Relaxed structures from a DFT study of the reaction SiH2(g) → SiH2* (addition to dangling bonds; the Si atom bridges the two sites) at an atom of a step's edge and the lower terrace's nearest (bare Si and bare C) on otherwise H-covered 4H-SiC(000-1) with bilayer steps

They can include metastable forms and reference structures, such as a clean host or a free molecule. Learned potentials proposed many of the starting structures, and made any amorphous part.

A slab (C80H72Si81), relaxed in r2SCAN+rVV10 with the first 96 atoms held:
233
Lattice="12.2996 0 0 0 21.3035 0 0 0 22.5" pbc="T T F"
H 0 0 6
H 3.075 0 6
H 6.15 0 6
H 9.225 0 6
H 1.537 2.663 6
H 4.612 2.663 6
H 7.687 2.663 6
H 10.762 2.663 6
H 0 5.326 6
H 3.075 5.326 6
H 6.15 5.326 6
H 9.225 5.326 6
H 1.537 7.989 6
H 4.612 7.989 6
H 7.687 7.989 6
H 10.762 7.989 6
H 0 10.652 6
H 3.075 10.652 6
H 6.15 10.652 6
H 9.225 10.652 6
H 1.537 13.315 6
H 4.612 13.315 6
H 7.687 13.315 6
H 10.762 13.315 6
H 0 15.978 6
H 3.075 15.978 6
H 6.15 15.978 6
H 9.225 15.978 6
H 1.537 18.641 6
H 4.612 18.641 6
H 7.687 18.641 6
H 10.762 18.641 6
Si 0 0 7.49
Si 3.075 0 7.49
Si 6.15 0 7.49
Si 9.225 0 7.49
Si 1.537 2.663 7.49
Si 4.612 2.663 7.49
Si 7.687 2.663 7.49
Si 10.762 2.663 7.49
Si 0 5.326 7.49
Si 3.075 5.326 7.49
Si 6.15 5.326 7.49
Si 9.225 5.326 7.49
Si 1.537 7.989 7.49
Si 4.612 7.989 7.49
Si 7.687 7.989 7.49
Si 10.762 7.989 7.49
Si 0 10.652 7.49
Si 3.075 10.652 7.49
Si 6.15 10.652 7.49
Si 9.225 10.652 7.49
Si 1.537 13.315 7.49
Si 4.612 13.315 7.49
Si 7.687 13.315 7.49
Si 10.762 13.315 7.49
Si 0 15.978 7.49
Si 3.075 15.978 7.49
Si 6.15 15.978 7.49
Si 9.225 15.978 7.49
Si 1.537 18.641 7.49
Si 4.612 18.641 7.49
Si 7.687 18.641 7.49
Si 10.762 18.641 7.49
C 0 1.775 8.117
C 3.075 1.775 8.117
C 6.15 1.775 8.117
C 9.225 1.775 8.117
C 1.537 4.438 8.117
C 4.612 4.438 8.117
C 7.687 4.438 8.117
C 10.762 4.438 8.117
C 0 7.101 8.117
C 3.075 7.101 8.117
C 6.15 7.101 8.117
C 9.225 7.101 8.117
C 1.537 9.764 8.117
C 4.612 9.764 8.117
C 7.687 9.764 8.117
C 10.762 9.764 8.117
C 0 12.427 8.117
C 3.075 12.427 8.117
C 6.15 12.427 8.117
C 9.225 12.427 8.117
C 1.537 15.09 8.117
C 4.612 15.09 8.117
C 7.687 15.09 8.117
C 10.762 15.09 8.117
C 0 17.753 8.117
C 3.075 17.753 8.117
C 6.15 17.753 8.117
C 9.225 17.753 8.117
C 1.537 20.416 8.117
C 4.612 20.416 8.117
C 7.687 20.416 8.117
C 10.762 20.416 8.117
Si 0.003 1.78 10.002
Si 3.08 1.784 10.003
Si 6.153 1.778 9.997
Si 9.226 1.78 10.003
Si 1.544 4.443 9.998
Si 7.695 4.442 9.995
Si 10.768 4.442 9.998
Si 4.628 4.456 10.03
Si 0.011 7.104 10
Si 3.104 7.104 10.039
Si 6.166 7.116 9.97
Si 9.239 7.107 9.985
Si 1.526 9.764 9.995
Si 4.6 9.769 9.99
Si 7.677 9.759 9.995
Si 10.753 9.759 9.999
Si 3.065 12.423 9.998
Si 6.141 12.417 10
Si 9.213 12.415 10.002
Si 12.288 12.422 9.998
Si 1.53 15.088 10.008
Si 4.606 15.086 10.009
Si 7.68 15.083 10.009
Si 10.753 15.085 10.009
Si 3.071 17.745 10.015
Si 6.146 17.744 10.015
Si 9.22 17.744 10.015
Si 12.295 17.745 10.015
Si 1.538 20.423 9.986
Si 4.612 20.422 9.986
Si 7.687 20.421 9.986
Si 10.762 20.422 9.986
C 1.541 0.892 10.59
C 4.615 0.89 10.59
C 7.689 0.888 10.589
C 10.764 0.889 10.591
C 6.162 3.548 10.586
C 0.006 3.556 10.591
C 3.083 3.562 10.595
C 9.23 3.557 10.592
C 1.553 6.216 10.588
C 7.709 6.228 10.553
C 10.772 6.217 10.579
C 3.063 8.888 10.625
C 6.134 8.883 10.596
C 9.215 8.87 10.627
C 12.291 8.874 10.631
C 1.524 11.536 10.628
C 4.599 11.533 10.63
C 7.674 11.521 10.635
C 10.751 11.529 10.631
C 3.066 14.194 10.628
C 6.142 14.188 10.63
C 9.214 14.186 10.631
C 12.289 14.193 10.628
C -0.001 19.537 10.568
C 3.074 19.536 10.568
C 6.149 19.535 10.568
C 9.224 19.535 10.568
C 4.669 6.234 10.704
C 1.531 16.865 10.664
C 4.607 16.863 10.665
C 7.682 16.861 10.665
C 10.755 16.862 10.665
H 7.757 6.22 11.647
H 1.54 0.886 11.692
H 4.617 0.886 11.691
H 7.685 0.884 11.691
H 10.763 0.884 11.692
H 6.174 3.53 11.685
H 0.005 3.56 11.692
H 3.07 3.563 11.697
H 9.226 3.561 11.693
H 1.537 6.19 11.688
H 10.765 6.204 11.678
H 0 19.583 11.662
H 3.075 19.583 11.662
H 6.149 19.582 11.662
H 9.224 19.582 11.662
Si 5.241 6.407 12.536
Si 6.033 8.751 12.471
Si 9.192 8.826 12.506
Si 3.001 8.909 12.501
Si 12.266 8.871 12.512
Si 1.502 11.534 12.517
Si 4.582 11.505 12.521
Si 7.64 11.452 12.525
Si 10.731 11.501 12.521
Si 9.197 14.145 12.52
Si 3.057 14.17 12.516
Si 6.133 14.153 12.519
Si 12.275 14.171 12.516
Si 1.523 16.837 12.565
Si 4.601 16.832 12.566
Si 7.673 16.827 12.566
Si 10.743 16.829 12.566
H 6.31 5.413 12.832
H 9.242 7.417 13.009
H 2.902 7.519 13.003
H 12.293 7.471 13.039
C 7.605 9.618 13.114
C 4.557 9.726 13.114
C 10.716 9.719 13.119
C 1.478 9.771 13.119
C 3.047 12.397 13.115
C 6.123 12.371 13.121
C 9.179 12.354 13.12
C 12.261 12.4 13.116
C 1.517 15.044 13.114
C 4.598 15.038 13.116
C 7.667 15.032 13.118
C 10.733 15.033 13.116
C 3.062 17.59 13.315
C 6.138 17.588 13.316
C 9.208 17.588 13.316
C 12.281 17.586 13.315
H 3.065 18.68 13.302
H 6.14 18.678 13.301
H 9.202 18.678 13.3
H 12.271 18.677 13.302
H 4.225 6.069 13.566
H 7.614 9.629 14.213
H 4.575 9.712 14.213
H 10.726 9.721 14.219
H 1.498 9.762 14.218
H 3.048 12.406 14.216
H 6.122 12.382 14.221
H 9.194 12.37 14.221
H 12.272 12.408 14.217
H 1.52 15.033 14.215
H 4.598 15.028 14.216
H 7.669 15.023 14.219
H 10.741 15.024 14.217
H 3.063 17.29 14.371
H 6.138 17.289 14.373
H 9.21 17.289 14.373
H 12.285 17.287 14.372
